Relaxed point defects in Ca3Ru2O7 (Cmc21)

Each is one defect in a periodic cell, named by the atoms that it adds and removes. Nearby atoms may have rearranged, and its site needn't be the most stable one. Unless it was free, the lattice is the bulk crystal's, which may come from another functional.

One O vacancy (Ca24O55Ru16), relaxed in r2SCAN+U:
95
Lattice="0 0 -11.4104 9.557 -2.6919 5.7052 0 -10.7676 -17.1156" pbc="T T T"
O 1.52 -11.044 -24.163
O 3.776 -11.67 -22.614
Ca 3.584 -9.389 -22.159
Ca 5.993 -12.099 -22.14
O 1.538 -10.38 -21.428
O 2.262 -7.791 -20.8
Ca 0.032 -6.619 -20.041
O 3.785 -9.86 -19.854
Ru 1.908 -9.423 -19.662
Ru 7.644 -12.1 -19.635
O 0.003 -8.938 -19.502
O 9.537 -11.583 -19.421
Ca 5.97 -9.444 -19.264
O 1.535 -11.096 -18.537
O 1.557 -5.701 -18.531
O 7.262 -11.108 -17.895
O 2.264 -8.406 -17.912
Ca 0.023 -9.524 -17.16
Ca 0.012 -4.109 -17.169
Ca 9.406 -12.279 -17.118
O 3.787 -11.676 -16.939
O 5.754 -9.007 -16.911
O 3.798 -6.301 -16.908
Ru 7.634 -9.439 -16.788
Ru 1.912 -6.719 -16.792
O 9.541 -9.955 -16.685
O 0.016 -7.213 -16.642
Ca 5.947 -12.148 -16.395
Ca 3.52 -9.416 -16.347
O 1.525 -10.514 -15.678
O 1.554 -5.037 -15.705
O 7.31 -10.457 -15.061
O 2.228 -7.731 -15.05
O 5.803 -7.138 -14.113
O 3.803 -4.398 -14.116
Ru 1.901 -4.032 -13.952
Ru 7.649 -12.104 -13.917
O 3.774 -9.706 -13.869
Ru 7.686 -6.719 -13.948
Ru 1.876 -9.337 -13.827
Ca 3.625 -6.637 -13.718
Ca 6.02 -9.396 -13.566
O 1.566 -5.743 -12.878
O 8.044 -8.392 -12.828
O 7.349 -11.087 -12.198
O 7.322 -5.713 -12.214
O 2.24 -3.048 -12.213
O 3.785 -6.531 -11.368
Ca 0.02 -4.14 -11.443
O 5.79 -9.026 -11.226
Ru 1.882 -6.823 -11.163
O 5.737 -3.665 -11.236
Ru 7.676 -9.423 -11.085
Ru 1.912 -1.357 -11.093
O -0.001 -1.843 -10.943
Ca 5.998 -6.76 -10.737
Ca 3.527 -4.152 -10.747
O 8.028 -7.751 -9.977
O 1.514 -5.052 -9.908
O 7.325 -10.436 -9.35
O 7.299 -5.085 -9.354
O 2.276 -2.374 -9.362
Ca 9.54 -9.302 -8.617
Ca 0.023 -1.215 -8.609
O 5.766 -7.178 -8.392
O 3.8 -4.499 -8.399
Ru 7.641 -6.743 -8.23
Ru 1.921 -4.024 -8.237
O 9.553 -6.276 -8.074
O 0.014 -3.509 -8.063
Ca 3.562 -6.753 -7.859
Ca 5.982 -4.017 -7.873
Ca 3.537 -1.291 -7.845
O 7.999 -8.41 -7.113
O 8.016 -3.003 -7.112
O 7.312 -5.69 -6.52
O 2.252 -2.96 -6.507
O 5.779 -3.603 -5.53
Ru 7.662 -4.031 -5.379
Ru 1.891 -1.319 -5.355
Ca 6.014 -6.734 -5.034
Ca 3.573 -4.009 -5.04
O 8.036 -7.764 -4.273
O 8.03 -2.36 -4.258
O 7.331 -5.061 -3.66
O 2.207 -2.348 -3.626
O 5.775 -1.76 -2.692
Ca 6.01 -4.024 -2.181
Ca 3.57 -1.352 -2.159
O 8.003 -3.011 -1.401
Ru 7.626 -4.067 0.336
O 9.539 -4.497 0.505
O 7.951 -2.407 1.481
Ca 9.544 -3.97 2.842
O 5.749 -1.728 3.07
